Relaxed surfaces of Y2MgNi16 (R3m)

Miller indices refer to the conventional cell with roughly a = 8.3 Å, c = 12.0 Å. A slab's termination, or an adsorbate's site, needn't be the most stable one. Unless it was free, the lattice is the bulk crystal's, which may come from another functional.

A (01-15) slab (5 Mg, 80 Ni and 10 Y atoms, net moment 40.9 μB), relaxed in r2SCAN with the first 38 atoms held:
95
Lattice="8.2699 0 0 4.1349 12.5911 0 0 0 26.2417" pbc="T T F"
Ni 2.482 2.525 11.07
Ni 5.788 2.525 11.07
Ni 6.175 8.831 11.054
Ni 10.365 8.831 11.054
Ni 4.135 7.734 11.557
Y 4.135 0.204 11.66
Ni 6.193 6.51 11.708
Ni 10.347 6.51 11.708
Ni 1.24 0.486 11.754
Ni 7.03 0.486 11.754
Ni 8.27 5.392 12.208
Ni 8.27 2.933 12.288
Mg 8.27 7.981 12.321
Ni 2.06 4.326 12.701
Ni 6.21 4.326 12.701
Ni 7.028 10.363 12.665
Ni 9.512 10.363 12.665
Y 4.135 10.617 12.673
Ni 4.135 3.131 12.843
Ni 2.04 2.042 13.333
Ni 6.23 2.042 13.333
Ni 5.788 8.327 13.349
Ni 10.752 8.327 13.349
Ni 8.27 0.944 13.836
Y 4.135 6.006 13.94
Ni 7.03 6.288 14.033
Ni 9.51 6.288 14.033
Ni 6.193 12.312 13.987
Ni 10.347 12.312 13.987
Ni 8.27 11.193 14.488
Mg 4.135 1.191 14.6
Ni 8.27 8.735 14.567
Ni 2.893 3.574 14.945
Ni 5.377 3.574 14.945
Y 8.27 3.828 14.952
Ni 6.21 10.128 14.98
Ni 10.33 10.128 14.98
Ni 4.135 8.932 15.122
Mg 4.135 8.939 7.414
Ni 4.135 6.29 7.757
Ni 4.135 3.95 7.896
Ni 5.331 11.31 8.257
Ni 11.208 11.31 8.257
Y 8.27 11.707 8.282
Ni 8.27 4.315 8.412
Ni 2.14 5.342 8.39
Ni 6.13 5.342 8.39
Ni 2.158 3.046 8.772
Ni 6.112 3.046 8.772
Ni 6.517 9.424 8.833
Ni 10.022 9.424 8.833
Ni 4.135 1.928 9.334
Y 8.27 7.055 9.376
Ni 2.919 7.392 9.394
Ni 5.351 7.392 9.394
Ni 2.121 0.688 9.468
Ni 6.149 0.688 9.468
Mg 8.27 2.106 9.823
Ni 4.135 9.637 9.823
Ni 4.135 12.144 10.02
Ni 7.046 4.495 10.43
Ni 9.494 4.495 10.43
Y 4.135 4.843 10.461
Ni 8.27 9.895 10.517
Ni 6.213 11.127 10.474
Ni 10.327 11.127 10.474
Ni 1.678 1.533 15.63
Ni 6.592 1.533 15.63
Ni 6.213 7.84 15.638
Ni 10.327 7.84 15.638
Ni 8.27 6.719 16.101
Ni 2.072 5.511 16.258
Ni 6.198 5.511 16.258
Y 4.135 11.881 16.269
Ni 7.017 12.099 16.287
Ni 9.523 12.099 16.287
Ni 4.135 4.382 16.759
Ni 4.135 1.919 16.963
Ni 2.064 3.302 17.214
Ni 6.206 3.302 17.214
Mg 4.135 7.125 17.222
Ni 5.353 9.41 17.189
Ni 11.186 9.41 17.189
Y 8.27 9.597 17.191
Ni 8.27 2.122 17.294
Ni 2.041 1.012 17.897
Ni 6.229 1.012 17.897
Ni 6.675 7.206 17.868
Ni 9.864 7.206 17.868
Ni 6.168 11.269 18.303
Ni 10.372 11.269 18.303
Ni 8.27 12.403 18.258
Y 8.27 4.84 18.363
Ni 2.855 5.264 18.478
Ni 5.415 5.264 18.478
